Relaxed structures: amorphous SiO2/HfO2 with an oxide layer of 75% U and 25% Nd

Each slab has the added oxide between SiO2 below and HfO2 above. Learned potentials melted, quenched and relaxed it. DFT then relaxed only its middle, for up to 12 steps.

A slab (Hf24Nd2O117Si24U6), relaxed in r2SCAN:
173
Lattice="10.5 0 0 0 10.5 0 0 0 31" pbc="T T F"
O 2.996 5.014 5.446
O 5.366 3.873 5.847
O 5.246 6.572 5.786
Si 4.455 5.193 6.149
O 0.257 4.085 6.41
O 7.318 8.254 6.381
Si 1.819 4.564 6.513
O 7.016 1.911 6.585
O 10.146 8.079 6.735
Si 5.887 7.631 6.871
O 3.101 0.407 6.967
O 2.465 3.141 7.034
Si 5.922 2.995 7.107
O 4.772 8.794 7.124
O 1.563 6.036 7.177
Si 8.675 8.676 7.219
O 8.685 10.321 7.268
Si 8.118 1.306 7.619
Si 0.922 7.451 7.616
O 2.119 8.527 7.553
Si 3.167 1.871 7.715
O 9.255 2.443 7.73
Si 3.418 9.474 7.7
O 4.248 5.209 7.806
O 4.739 2.2 7.863
Si 10.026 3.853 7.863
O 6.521 4.073 8.198
O 6.17 6.789 8.244
O 9.201 5.213 8.264
O 8.483 7.932 8.644
Si 5.619 5.339 8.717
O 7.323 1.287 9.034
O 0.644 3.569 9.017
O 0.328 7.123 9.109
O 2.486 1.594 9.17
Si 9.276 6.598 9.163
O 3.622 9.763 9.302
Si 3.042 0.475 10.208
O 5.242 5.326 10.287
Si 8.161 1.365 10.449
O 8.941 2.802 10.446
Si 0.016 3.196 10.5
O 9.418 0.308 10.666
O 8.74 6.385 10.659
O 3.579 7.413 10.8
O 1.746 10.227 10.984
O 4.218 1.077 11.169
Si 4.05 5.877 11.223
O 0.806 2.028 11.27
O 2.806 4.824 11.311
O 0.15 4.5 11.413
Si 0.323 0.496 11.546
O 6.973 1.194 11.52
O 1.277 6.811 11.687
Si 5.496 1.516 12.12
Si 1.404 5.218 12.083
O 7.682 4.592 12.212
Si 8.202 6.127 12.159
O 5.505 3.091 12.515
O 6.968 7.122 12.522
U 2.555 8.138 12.473
O 4.335 6.255 12.778
O 0.122 0.095 13.046
O 4.954 8.486 13.244
Si 6.633 3.997 13.312
O 9.363 6.377 13.306
O 3.001 9.937 13.439
O 5.376 0.643 13.475
Si 5.729 6.901 13.594
O 1.368 5.114 13.684
O 1.172 8.084 13.754
Si 4.563 9.877 14.013
O 6.045 5.296 14.074
O 7.388 3.178 14.462
U 10.465 6.173 15.067
O 3.242 7.422 15.113
Nd 0.864 10.052 15.104
O 6.051 7.462 15.167
O 4.537 9.799 15.605
O 2.556 1.122 15.716
O 10.456 7.865 15.927
O 8.267 6.104 15.983
O 5.453 4.025 16.43
O 0.955 5.281 16.398
Si 7.16 7.214 16.411
O 9.727 0.323 16.453
U 7.272 3.868 16.511
O 9.042 3.651 16.617
U 4.117 7.815 16.745
O 7.118 1.634 16.789
O 7.658 8.687 16.81
O 2.288 9.366 17.193
Nd 2.99 3.969 17.306
U 3.303 0.555 17.433
O 3.404 6.188 17.433
O 6.152 6.457 17.486
U 8.167 0.202 17.612
O 4.53 2.05 17.705
O 4.953 9.268 17.884
O 1.777 2.071 17.958
O 9.087 1.589 19.023
O 6.844 3.914 19.121
O 9.003 9.669 19.137
O 6.649 0.467 19.289
O 1.72 4.234 19.322
O 4.334 4.081 19.379
Hf 0.472 2.384 19.514
O 9.712 4.104 19.529
O 1.616 7.38 19.491
O 4.346 7.45 19.536
O 4.003 0.428 19.592
Hf 5.737 5.813 19.616
O 9.605 7.265 19.582
O 6.791 7.604 19.639
O 1.093 0.347 19.706
Hf 5.555 2.305 19.696
Hf 0.381 8.964 19.858
Hf 5.58 9.202 19.926
Hf 0.415 5.728 19.981
Hf 8.332 0.544 20.892
Hf 8.29 3.906 20.932
Hf 3.052 4.035 21.01
O 7.164 5.633 21.048
Hf 3.018 7.412 21.045
Hf 8.229 7.521 21.031
Hf 2.699 0.448 21.128
O 7.093 2.212 21.079
O 1.858 2.333 21.083
O 1.837 9.107 21.332
O 7.139 9.392 21.285
O 9.671 2.171 21.436
O 4.418 2.326 21.39
O 1.868 5.698 21.416
O 4.455 5.704 21.412
O 9.633 5.68 21.549
O 4.343 9.209 21.507
O 9.684 9.217 21.482
O 3.249 0.483 23.139
O 8.5 0.483 23.128
O 3.25 3.962 23.137
O 8.501 3.96 23.13
O 3.263 7.471 23.134
O 8.514 7.471 23.125
O 0.53 0.474 23.335
O 5.778 0.473 23.334
O 0.531 3.967 23.335
O 5.779 3.967 23.334
O 0.541 7.47 23.325
O 5.789 7.471 23.322
Hf 4.662 2.221 23.625
Hf 9.914 2.219 23.618
Hf 4.674 5.72 23.616
Hf 9.927 5.718 23.611
Hf 4.674 9.221 23.618
Hf 9.927 9.22 23.61
Hf 2.004 0.471 24.726
Hf 7.257 0.472 24.717
Hf 2.006 3.966 24.725
Hf 7.257 3.966 24.718
Hf 2.012 7.469 24.718
Hf 7.264 7.47 24.71
O 0.856 2.219 25.148
O 3.3 2.222 25.107
O 6.109 2.221 25.146
O 8.551 2.221 25.097
O 0.867 5.723 25.142
O 3.308 5.719 25.089
O 6.119 5.724 25.138
O 8.559 5.719 25.08
O 0.866 9.217 25.141
O 3.308 9.222 25.09
O 6.12 9.218 25.14
O 8.559 9.223 25.079

A slab (Hf24Nd2O117Si24U6), relaxed in r2SCAN:
173
Lattice="10.5 0 0 0 10.5 0 0 0 30" pbc="T T F"
O 10.183 8.895 5.067
O 0.717 1.18 5.29
O 9.416 6.224 5.338
O 10.373 3.712 5.416
O 7.665 4.291 5.687
O 4.187 0.811 5.785
O 5.076 3.48 5.83
Si 9.2 7.764 5.833
Si 0.645 10.102 5.762
O 7.568 8.087 5.886
O 2.205 9.547 5.918
O 2.51 2.918 5.967
Si 9.216 4.729 5.992
Si 0.905 2.618 6.093
O 4.89 8.663 6.24
Si 3.995 2.358 6.359
Si 6.223 4.49 6.435
O 5.842 6.102 6.397
Si 3.746 9.859 6.458
Si 6.169 7.696 6.695
O 10.27 10.38 7.095
O 9.73 7.758 7.368
O 9.373 4.705 7.622
O 0.59 2.769 7.713
O 4.166 2.169 7.979
O 6.368 3.982 7.963
Si 9.988 9.17 8.109
O 3.679 10.112 8.078
O 8.212 1.782 8.243
O 6.127 0.39 8.26
O 6.428 7.874 8.319
Si 10.389 3.931 8.634
Si 4.596 0.791 8.741
O 0.977 9.071 8.729
O 8.571 9.499 8.786
Si 7.626 0.368 8.857
Si 5.943 4.508 9.422
O 2.873 7.261 9.445
O 0.938 4.803 9.456
O 4.382 4.998 9.493
Si 8.04 2.51 9.721
Si 7.187 7.335 9.68
O 6.814 5.781 9.802
O 9.408 3.349 9.852
O 8.792 7.273 9.979
Si 1.811 8.409 9.966
O 4.569 0.935 10.304
O 6.68 3.282 10.279
O 7.743 1.01 10.427
Si 3.584 6.131 10.371
O 0.647 7.812 10.903
O 2.65 9.365 10.944
O 6.568 8.098 10.979
Si 0.933 4.822 11.092
O 2.365 5.621 11.344
Si 9.744 7.149 11.294
O 4.562 6.63 11.534
O 10.128 5.609 11.639
O 4.246 3.561 11.742
O 1.287 3.511 11.914
Nd 5.451 1.581 12.206
Si 5.942 7.169 12.179
Si 2.699 9.688 12.541
O 9.149 7.944 12.576
O 6.887 5.996 12.742
O 1.611 0.425 12.754
O 4.224 10.169 12.953
U 3.052 4.068 13.129
O 7.281 10.186 13.207
O 5.525 8.009 13.497
O 2.254 8.498 13.54
O 3.433 2.043 13.627
U 9.116 9.591 13.878
Si 1.993 1.344 14.089
O 7.468 3.429 14.136
O 4.773 4.552 14.112
O 1.106 2.605 14.488
O 2.096 5.206 14.458
O 9.451 0.748 14.631
O 5.803 1.132 14.681
U 6.75 5.037 14.711
U 5.641 9.629 14.717
O 2.152 0.248 15.236
O 7.685 8.679 15.204
O 10.306 8.694 15.286
Hf 1.962 8.776 15.536
O 8.747 5.782 15.838
O 6.16 6.507 15.779
O 4.086 8.836 15.831
Si 2.152 5.478 16.098
Nd 9.985 2.629 16.258
O 1.673 6.981 16.306
Hf 6.121 1.991 16.633
O 4.011 2.108 16.627
O 6.29 4.05 16.607
O 3.648 5.24 16.629
O 1.021 4.549 16.795
O 5.836 10.292 16.785
O 8.006 1.43 16.928
U 8.605 7.376 16.851
O 1.233 1.562 17.286
Si 2.752 2.103 17.579
O 2.201 9.312 17.619
Hf 5.242 5.626 17.73
O 8.666 9.033 17.656
Hf 4.299 9.537 17.958
O 6.98 6.876 18.267
O 4.462 7.578 18.321
O 9.801 3.526 18.435
O 9.844 6.553 18.491
O 2.552 3.402 18.56
O 6.202 1.74 18.66
O 3.081 0.969 18.784
Hf 1.082 0.058 18.889
Hf 7.684 0.219 18.88
Hf 0.702 4.879 18.85
O 9.706 0.794 18.959
O 2.53 5.939 19.001
O 5.356 4.435 19.276
O 5.919 9.571 19.264
O 0.687 8.826 19.779
U 2.69 7.555 19.988
Hf 6.387 7.767 20.148
O 8.152 9.024 20.133
O 3.361 9.298 20.07
Hf 9.558 2.583 20.234
Hf 6.248 2.936 20.294
Hf 9.601 7.636 20.313
Hf 2.652 2.467 20.368
O 8.038 3.769 20.438
O 0.867 3.711 20.491
O 1.168 1.127 20.674
O 7.835 1.258 20.665
O 4.485 1.873 20.847
O 0.836 6.452 20.75
O 7.924 6.582 20.809
O 4.577 6.803 20.78
O 2.708 2.53 22.416
O 6.208 2.528 22.417
O 9.714 2.532 22.418
O 2.707 7.78 22.415
O 6.211 7.776 22.413
O 9.719 7.782 22.416
O 2.709 0.003 22.616
O 6.208 0 22.61
O 9.71 0.003 22.615
O 6.207 5.25 22.61
O 2.705 5.252 22.613
O 9.708 5.253 22.61
Hf 0.959 1.118 22.903
Hf 4.458 1.116 22.901
Hf 7.958 1.114 22.902
Hf 0.957 6.369 22.899
Hf 4.456 6.364 22.895
Hf 7.957 6.365 22.897
Hf 2.704 3.78 24.002
Hf 6.205 3.778 24.002
Hf 9.708 3.782 24.002
Hf 2.709 9.028 24.002
Hf 6.208 9.026 24
Hf 9.711 9.031 24.004
O 0.958 2.488 24.375
O 4.456 2.483 24.375
O 7.954 2.483 24.373
O 0.954 4.93 24.428
O 4.457 4.924 24.423
O 7.956 4.926 24.424
O 0.958 7.736 24.375
O 4.459 7.731 24.369
O 7.959 7.733 24.369
O 0.96 10.178 24.432
O 4.46 10.173 24.427
O 7.957 10.175 24.427

A slab (Hf24Nd2O117Si24U6), relaxed in r2SCAN:
173
Lattice="10.5 0 0 0 10.5 0 0 0 30" pbc="T T F"
O 1.71 0.561 5.078
O 2.025 3.406 5.205
O 8.828 3.955 5.516
O 2.77 6.049 5.468
O 9.518 6.581 5.457
O 4.935 7.755 5.581
O 2.35 8.626 5.585
O 10.242 9.147 5.551
Si 1.447 2 5.799
O 10.325 1.927 5.921
Si 1.227 9.735 5.921
O 7.623 1.511 6.026
Si 3.375 7.465 6.036
O 7.717 8.217 6.132
Si 2.111 4.739 6.181
Si 9.323 7.994 6.24
Si 8.882 2.516 6.293
Si 9.522 5.212 6.3
Si 6.15 8.318 6.552
O 5.924 9.937 6.644
O 0.576 4.932 6.68
Si 6.875 0.625 7.192
O 2.175 1.933 7.256
O 3.033 4.495 7.477
O 1.116 10.161 7.511
O 8.635 5.38 7.668
O 3.365 7.484 7.661
O 9.944 7.774 7.746
O 8.842 2.826 7.891
O 5.944 7.46 7.932
O 8.086 10.448 8.037
O 5.98 1.523 8.185
Si 1.67 0.915 8.408
Si 8.258 4.146 8.643
Si 4.543 7.228 8.751
O 6.67 3.954 8.866
Si 3.467 4.513 9.013
O 0.496 1.722 9.246
Si 5.771 2.654 9.328
O 4.221 3.138 9.345
O 4.461 5.747 9.316
Si 10.052 7.79 9.368
O 2.681 0.458 9.588
Si 8.338 10.2 9.657
O 1.03 7.245 9.793
O 9.698 9.318 9.777
O 9.225 4.27 9.898
O 4.621 8.375 9.869
O 2.19 4.803 9.963
O 9.046 6.94 10.308
O 7.018 9.502 10.356
O 8.793 1.033 10.499
Si 10.291 1.619 10.709
O 6.155 2.057 10.764
Si 1.669 6.112 10.777
O 6.578 6.87 10.806
Si 5.944 8.365 10.833
Si 2.405 0.347 11.199
Si 9.725 4.501 11.394
O 0.847 0.735 11.582
Si 8.027 6.742 11.582
O 2.589 9.322 11.63
O 10.213 2.951 11.73
O 0.512 5.439 11.701
O 2.858 6.774 11.659
O 3.258 1.349 12.117
O 8.461 5.218 12.135
O 5.076 8.506 12.247
Si 3.429 8.15 12.325
O 4.648 3.692 12.441
O 7.914 7.833 12.73
U 5.388 2.049 12.805
O 6.029 0.409 13.317
O 5.245 6.069 13.417
Nd 1.766 2.655 13.73
O 3.186 8.169 13.909
O 6.598 3.461 14.223
Nd 6.396 8.104 14.423
O 4.016 2.357 14.524
O 0.045 4.268 14.498
O 2.679 4.739 14.455
O 10.423 1.284 14.592
U 4.887 4.839 14.743
O 7.657 5.852 14.665
U 8.476 4.293 15.229
O 0.62 7.312 15.334
O 8.472 8.282 15.606
Hf 1.249 5.418 15.733
Hf 2.343 8.479 15.661
O 5.43 6.606 15.949
O 1.923 1.91 16.062
O 3.559 10.011 16.084
O 5.994 1.49 16.174
Hf 3.949 1.401 16.355
O 0.702 9.574 16.422
U 10.489 1.119 16.476
O 9.188 2.905 16.455
O 2.891 6.79 16.493
O 8.517 0.288 16.61
O 4.454 4.243 16.563
O 9.563 5.636 16.622
O 7.173 4.477 16.909
U 9.654 7.893 16.93
Si 6.948 0.478 16.972
O 6.214 9.528 16.964
O 1.463 4.428 17.39
Hf 4.598 6.112 17.716
O 0.41 7.365 18.213
O 8.062 6.972 18.301
O 3.962 1.138 18.364
O 0.071 0.848 18.477
O 6.768 0.893 18.578
U 8.088 4.998 18.654
O 5.034 7.81 18.66
Hf 5.183 9.807 18.814
O 3.023 6.173 19.029
O 6.101 5.496 19.075
Hf 1.615 4.769 19.29
O 10.062 5.167 19.436
O 9.214 8.804 19.624
O 7.729 3.343 19.74
O 2.579 3.207 19.836
O 3.458 9.573 19.89
Hf 3.15 1.394 20.239
O 6.413 9.298 20.243
Hf 10.288 10.353 20.243
Hf 6.94 1.674 20.409
Hf 10.138 7.188 20.377
Hf 6.493 7.359 20.354
Hf 2.989 7.697 20.483
O 1.073 8.68 20.563
O 8.567 0.76 20.933
O 5.036 1.14 20.883
O 1.437 6.188 20.927
O 8.255 6.344 20.866
O 1.402 0.826 20.956
O 4.78 6.683 21.035
O 3.151 2.224 22.583
O 6.651 2.232 22.589
O 10.144 2.228 22.578
O 3.159 7.473 22.579
O 6.666 7.48 22.583
O 10.149 7.474 22.574
O 3.156 4.946 22.779
O 10.154 4.946 22.775
O 6.655 4.952 22.786
O 3.158 10.197 22.771
O 6.656 10.201 22.778
O 10.152 10.201 22.768
Hf 1.403 0.813 23.056
Hf 4.906 0.816 23.069
Hf 8.403 0.82 23.063
Hf 1.405 6.059 23.061
Hf 4.906 6.064 23.068
Hf 8.408 6.067 23.065
Hf 3.151 3.475 24.171
Hf 6.653 3.482 24.175
Hf 10.151 3.476 24.167
Hf 3.157 8.727 24.161
Hf 6.661 8.729 24.167
Hf 10.156 8.728 24.157
O 1.396 2.179 24.532
O 4.898 2.182 24.545
O 8.404 2.186 24.541
O 1.405 7.431 24.527
O 4.911 7.432 24.538
O 8.415 7.436 24.54
O 1.403 4.622 24.595
O 4.9 4.625 24.599
O 8.405 4.63 24.596
O 1.407 9.873 24.582
O 4.906 9.873 24.591
O 8.409 9.879 24.589

A slab (Hf24Nd2O117Si24U6), relaxed in r2SCAN:
173
Lattice="10.5 0 0 0 10.5 0 0 0 31" pbc="T T F"
O 8.546 9.016 5.498
O 9.991 1.163 5.695
O 8.214 6.169 5.728
O 1.482 3.083 6.123
O 9.409 3.753 6.141
Si 9.007 10.452 6.25
O 6.736 4.058 6.324
Si 7.879 7.685 6.262
O 2.165 5.665 6.407
O 6.249 7.796 6.417
O 7.59 0.715 6.466
Si 10.462 2.546 6.484
Si 8.198 4.75 6.571
O 4.088 3.887 6.744
O 3.49 7.952 6.71
Si 2.477 4.132 6.891
O 5.176 10.099 6.933
Si 4.969 8.501 7.155
Si 2.273 7.023 7.305
Si 5.566 3.624 7.372
O 0.841 7.789 7.354
Si 6.334 0.602 7.485
O 9.816 9.944 7.575
O 5.664 2.043 7.685
O 8.616 7.689 7.699
O 10.492 2.224 8.067
Si 10.016 8.405 8.076
O 8.33 4.993 8.187
O 2.137 4.033 8.476
O 4.992 8.235 8.744
O 6.987 0.029 8.85
O 5.89 4.426 8.771
O 2.608 6.528 8.83
Si 7.31 4.896 9.451
Si 10.386 1.853 9.629
Si 2.481 5.116 9.635
O 10.499 8.26 9.637
O 3.063 9.84 9.726
O 9.07 1.011 9.94
O 1.199 1.052 10.081
Si 4.201 8.707 10.063
O 7.036 6.309 10.192
Si 7.896 10.468 10.191
O 8.382 8.964 10.418
O 7.693 3.793 10.526
O 3.699 4.457 10.517
O 1.239 5.297 10.633
Si 2.56 0.514 10.725
O 10.231 3.099 10.664
O 3.599 1.772 10.904
O 5.255 9.633 10.85
O 3.718 7.616 11.13
Si 9.81 8.348 11.145
Si 4.034 3.211 11.514
O 7.243 0.264 11.691
Si 7.408 6.721 11.721
O 8.993 7.009 11.76
O 5.602 3.187 11.988
Si 7.083 3.819 12.031
Si 0.77 5.885 12.043
O 0.744 7.511 11.955
Si 6.2 9.582 12.12
Si 9.829 3.262 12.216
O 10.046 9.676 12.216
O 2.254 10.334 12.21
O 6.669 8.003 12.409
O 10.236 4.77 12.644
O 7.029 5.362 12.576
O 8.295 3.014 12.764
O 3.194 3.444 12.881
O 0.199 2.087 13.002
Nd 2.875 8.104 13.082
O 1.998 5.805 13.164
O 5.371 9.825 13.471
U 0.584 0.237 13.697
Si 2.7 4.538 13.955
O 0.962 9.085 14.419
O 3.873 5.337 14.71
O 2.573 0.709 14.891
O 1.657 3.757 14.893
O 4.067 8.445 15.267
U 5.959 8.713 15.278
O 7.77 9.4 15.36
O 6.219 6.701 15.46
O 10.274 1.078 15.61
O 5.468 0.091 16.173
O 9.42 4.045 16.204
Hf 5.192 5.082 16.173
Hf 0.57 3.011 16.304
O 4.471 3.163 16.338
U 3.525 0.449 16.558
O 8.052 1.888 17.116
U 8.607 0.115 17.184
O 2.459 9.438 17.293
O 1.989 1.865 17.384
O 1.643 4.444 17.564
O 6.664 4.789 17.625
O 9.068 8.857 17.611
O 5.979 8.48 17.737
Hf 8.508 4.031 17.898
O 4.202 5.358 17.904
Hf 3.383 3.317 17.963
O 4.3 1.228 18.345
O 10.22 0.375 18.445
Nd 0.81 8.668 18.634
O 10.238 3.068 18.673
O 9.513 5.611 18.78
O 7.161 0.102 18.972
Hf 0.801 4.878 19.386
Hf 5.565 5.335 19.426
O 7.471 3.061 19.536
O 4.832 3.373 19.532
O 1.786 6.649 19.539
O 7.19 6.638 19.454
U 6.317 8.635 19.589
Hf 0.775 1.557 19.747
O 2.144 3.205 19.755
O 1.867 10.337 19.783
Hf 5.917 1.56 19.9
O 4.684 7.224 19.918
O 4.971 9.978 20.356
O 9.814 7.787 20.596
U 8.649 6.423 21.034
O 9.862 1.607 21.055
O 9.841 4.681 21.103
Hf 3.055 6.695 21.139
Hf 8.528 2.955 21.25
O 4.471 5.121 21.221
O 4.436 1.631 21.329
Hf 3.426 3.359 21.312
Hf 3.176 10.429 21.267
O 7.11 8.295 21.442
O 1.947 5.008 21.624
O 7.302 5.049 21.559
O 1.959 1.566 21.684
O 7.02 1.669 21.651
O 2.373 8.523 21.673
O 3.116 3.264 23.326
O 8.366 3.265 23.333
O 3.118 6.763 23.324
O 8.368 6.761 23.332
O 3.117 10.26 23.324
O 8.369 10.262 23.333
O 0.588 3.267 23.521
O 5.84 3.268 23.524
O 0.59 6.766 23.523
O 5.842 6.769 23.526
O 0.589 10.267 23.524
O 5.841 10.269 23.524
Hf 1.703 1.518 23.809
Hf 6.955 1.518 23.816
Hf 1.704 5.017 23.809
Hf 6.956 5.018 23.818
Hf 1.705 8.517 23.809
Hf 6.957 8.518 23.817
Hf 4.369 3.267 24.91
Hf 9.621 3.266 24.915
Hf 4.369 6.767 24.911
Hf 9.621 6.766 24.915
Hf 4.368 10.266 24.909
Hf 9.621 10.266 24.916
O 0.267 1.518 25.337
O 3.074 1.515 25.279
O 5.515 1.517 25.337
O 8.325 1.518 25.289
O 0.268 5.016 25.336
O 3.075 5.018 25.281
O 5.515 5.017 25.338
O 8.326 5.019 25.291
O 0.267 8.518 25.336
O 3.075 8.515 25.282
O 5.515 8.519 25.337
O 8.327 8.514 25.29

A slab (Hf24Nd2O117Si24U6), relaxed in r2SCAN:
173
Lattice="10.5 0 0 0 10.5 0 0 0 30" pbc="T T F"
O 1.194 2.421 5.091
O 9.444 0.815 5.451
O 3.773 2.955 5.516
O 1.853 4.984 5.474
O 1.628 7.661 5.569
O 5.391 8.342 5.725
O 7.312 9.922 5.75
Si 2.246 3.444 5.809
O 3.962 6.274 5.795
O 5.031 0.62 5.865
Si 0.433 1.247 5.913
O 1.341 10.381 5.87
O 9.752 8.802 6.039
Si 2.404 6.354 6.164
O 6.418 5.698 6.296
Si 0.856 8.887 6.307
Si 5.823 9.786 6.338
Si 8.786 10.09 6.302
Si 4.861 2.137 6.423
O 6.269 3.005 6.435
Si 5.295 6.881 6.439
Si 6.443 4.4 7.288
O 0.125 1.775 7.416
O 2.088 3.343 7.408
O 2.34 6.485 7.793
O 1.108 8.76 7.905
O 8.699 10.322 7.918
O 4.353 1.982 7.974
O 5.27 7.155 8.04
O 5.719 9.681 7.967
O 5.158 4.375 8.284
O 7.704 4.504 8.319
Si 0.986 2.712 8.396
Si 1.553 7.498 8.806
Si 5.941 8.342 8.896
O 0.121 3.906 9.043
Si 4.699 3.095 9.126
O 7.376 7.2 9.069
Si 7.656 5.68 9.536
O 0.467 6.576 9.51
Si 8.345 10.245 9.486
O 1.545 2.078 9.805
O 7.005 9.432 9.918
O 5.972 2.633 10.015
O 2.494 8.034 9.995
O 3.505 3.598 10.063
Si 0.083 5.109 10.055
O 8.118 1.197 10.214
O 9.634 9.55 10.183
O 5.054 8.203 10.345
O 9.026 5.374 10.35
O 6.547 5.423 10.758
Si 2.169 3.17 10.896
Si 3.686 7.609 10.951
Si 7.014 2.004 11.074
O 1.159 4.481 11.148
O 3.802 6.072 11.473
Si 9.746 9.347 11.784
O 7.893 2.995 12.046
O 10.047 7.746 12.027
O 5.99 1.115 12.06
O 0.516 10.297 12.222
O 2.639 2.571 12.308
Nd 6.319 9.27 12.294
O 4.971 3.592 12.394
O 3.492 8.292 12.429
U 5.55 5.356 12.591
O 8.435 9.697 12.604
O 8.915 5.414 12.858
Hf 4.32 1.719 13.109
O 3.041 0.214 13.209
Si 9.853 6.656 13.202
Si 8.3 3.942 13.317
O 0.885 6.062 13.381
O 6.155 7.128 13.385
Si 1.528 10.326 13.446
U 2.533 7.088 13.896
O 6.868 4.421 13.976
O 1.406 8.747 14.01
O 3.915 5.766 14.245
O 9.311 3.292 14.394
O 5.726 9.896 14.489
O 9.428 7.375 14.596
O 0.972 0.582 14.774
O 4.931 2.06 14.956
O 3.791 8.23 15.205
U 5.506 7.478 15.725
O 1.181 4.275 15.914
O 3.32 0.058 16.024
O 1.291 6.832 16.001
Hf 5.232 0.448 16.08
Si 1.775 0.347 16.185
U 10.332 3.118 16.281
O 7.143 6.576 16.255
U 10.193 7.845 16.46
O 9.267 1.719 16.586
O 8.902 9.145 16.698
O 4.58 6.114 16.789
O 1.57 1.766 16.94
O 1.219 9.511 16.921
O 9.401 5.633 16.954
O 6.063 9.149 17.041
Nd 2.413 5.646 17.886
O 8.546 3.631 18.065
U 7.748 5.583 18.119
O 5.708 1.186 18.153
O 8.813 7.478 18.405
O 0.711 3.725 18.469
O 0.795 7.49 18.514
O 3.399 7.732 18.514
O 3.202 0.392 18.623
O 3.36 3.662 18.552
Hf 7.449 9.029 18.603
O 8.184 0.392 18.791
Hf 7.301 2.227 18.94
O 6.263 4.164 18.943
O 0.672 0.42 19.025
Hf 2.055 2.1 18.982
O 6.412 7.05 18.957
Hf 2.038 9.224 18.993
Hf 4.695 0.463 20.017
O 8.753 5.53 20.042
Hf 4.677 7.627 20.035
Hf 4.629 3.79 20.093
Hf 10.129 3.923 20.149
Hf 10.067 7.34 20.145
Hf 9.689 0.373 20.236
O 6.097 9.312 20.223
O 8.832 2.289 20.338
O 4.185 5.71 20.267
O 8.807 9.007 20.332
O 3.546 2.077 20.494
O 3.549 9.284 20.513
O 6.122 2.114 20.608
O 0.807 5.647 20.598
O 0.872 8.965 20.644
O 0.915 2.353 20.67
O 5.003 0.425 22.248
O 10.254 0.427 22.248
O 10.255 3.925 22.249
O 5.004 7.427 22.25
O 10.254 7.427 22.248
O 5.005 3.924 22.251
O 2.282 0.418 22.445
O 7.532 0.418 22.445
O 2.283 3.918 22.446
O 7.532 3.919 22.446
O 2.282 7.417 22.445
O 7.533 7.417 22.447
Hf 1.169 2.168 22.734
Hf 6.419 2.168 22.733
Hf 1.17 5.668 22.733
Hf 6.42 5.67 22.735
Hf 1.17 9.168 22.732
Hf 6.42 9.168 22.734
Hf 3.755 0.417 23.833
Hf 9.005 0.418 23.834
Hf 3.755 3.917 23.835
Hf 9.006 3.919 23.835
Hf 3.755 7.417 23.834
Hf 9.006 7.418 23.833
O 5.051 2.17 24.206
O 10.301 2.173 24.207
O 5.05 5.672 24.206
O 10.301 5.673 24.204
O 5.051 9.173 24.207
O 10.301 9.173 24.204
O 2.61 2.167 24.259
O 7.86 2.168 24.258
O 2.609 5.667 24.26
O 7.86 5.668 24.262
O 2.61 9.167 24.258
O 7.861 9.168 24.259
